Relaxed surfaces of RuIr2 (Immm)

Miller indices refer to the conventional cell with roughly a = 2.7 Å, b = 8.1 Å, c = 3.8 Å. A slab's termination, or an adsorbate's site, needn't be the most stable one. Unless it was free, the lattice is the bulk crystal's, which may come from another functional.

A (031) slab (14 Ir and 7 Ru atoms), relaxed in r2SCAN:
21
Lattice="2.7007 0 0 1.3504 7.024 0 0 0 27.6874" pbc="T T F"
Ir 2.701 1.565 7.264
Ru 1.351 3.902 7.305
Ir 2.701 6.252 7.284
Ir 1.351 2.328 9.427
Ir 2.7 4.696 9.409
Ru 1.35 7.022 9.443
Ir 1.35 0.788 11.624
Ru 2.701 3.121 11.62
Ir 1.351 5.456 11.641
Ir 1.35 3.905 13.832
Ru 2.701 6.241 13.844
Ir 2.701 1.552 13.856
Ir 2.7 0.002 16.046
Ru 1.35 2.337 16.067
Ir 2.701 4.67 16.064
Ru 1.351 5.46 18.244
Ir 1.351 0.762 18.279
Ir 2.7 3.13 18.261
Ru 2.7 1.556 20.383
Ir 1.35 3.893 20.424
Ir 2.7 6.23 20.404

A (101) slab (14 Ir and 7 Ru atoms), relaxed in r2SCAN:
21
Lattice="4.6803 0 0 -2.3402 4.0571 0 0 0 27.6543" pbc="T T F"
Ru 4.671 0 7.287
Ir 2.348 1.34 7.266
Ir 0.007 2.717 7.266
Ru 3.129 0 9.404
Ir 0.778 1.337 9.417
Ir -1.562 2.72 9.417
Ru 1.555 0 11.622
Ir 3.904 1.339 11.613
Ir 1.564 2.718 11.613
Ru 0.005 0 13.827
Ir 2.345 1.341 13.827
Ir 0.005 2.716 13.827
Ru 3.136 0 16.033
Ir 0.787 1.339 16.042
Ir -1.553 2.718 16.042
Ir -0.767 1.337 18.238
Ir 1.573 2.72 18.238
Ru 1.562 0 18.251
Ru 0.02 0 20.367
Ir 2.343 1.34 20.388
Ir 0.003 2.717 20.388

A (051) slab (20 Ir and 10 Ru atoms), relaxed in r2SCAN with the first 12 atoms held:
30
Lattice="2.7007 0 0 1.3504 10.3819 0 0 0 28.8712" pbc="T T F"
Ru 1.35 0.174 11.691
Ir 1.35 8.273 12.178
Ir 2.701 5.975 12.698
Ru 1.35 3.692 13.185
Ir 2.701 1.409 13.672
Ir 2.701 9.494 14.192
Ru 1.35 7.211 14.679
Ir 2.701 4.928 15.166
Ir 1.35 2.631 15.686
Ru 2.701 0.348 16.173
Ir 2.701 8.447 16.659
Ir 1.35 6.149 17.18
Ru 1.351 10.289 7.35
Ir 2.701 8.104 7.781
Ir 1.351 5.831 8.273
Ru 2.701 3.548 8.783
Ir 1.351 1.29 9.107
Ir 1.351 9.326 9.724
Ru 2.701 7.032 10.238
Ir 1.351 4.752 10.671
Ir 2.701 2.443 11.198
Ru 2.7 3.88 17.661
Ir 1.35 1.597 18.155
Ir 1.35 9.675 18.649
Ru 2.701 7.387 19.134
Ir 1.35 5.07 19.689
Ir 2.7 2.78 20.105
Ru 1.349 0.511 20.558
Ir 1.349 8.634 21.069
Ir 2.7 6.435 21.521

A (010) slab (8 Ir and 4 Ru atoms), relaxed in r2SCAN:
12
Lattice="2.7007 0 0 0 3.8225 0 0 0 29.2716" pbc="T T F"
Ir 0 0 7.32
Ru 1.35 1.911 8.534
Ir 0 0 9.893
Ir 1.35 1.911 11.281
Ru 0 0 12.586
Ir 1.35 1.911 13.934
Ir 0 0 15.337
Ru 1.35 1.911 16.686
Ir 0 0 17.99
Ir 1.35 1.911 19.379
Ru 0 0 20.738
Ir 1.35 1.911 21.951
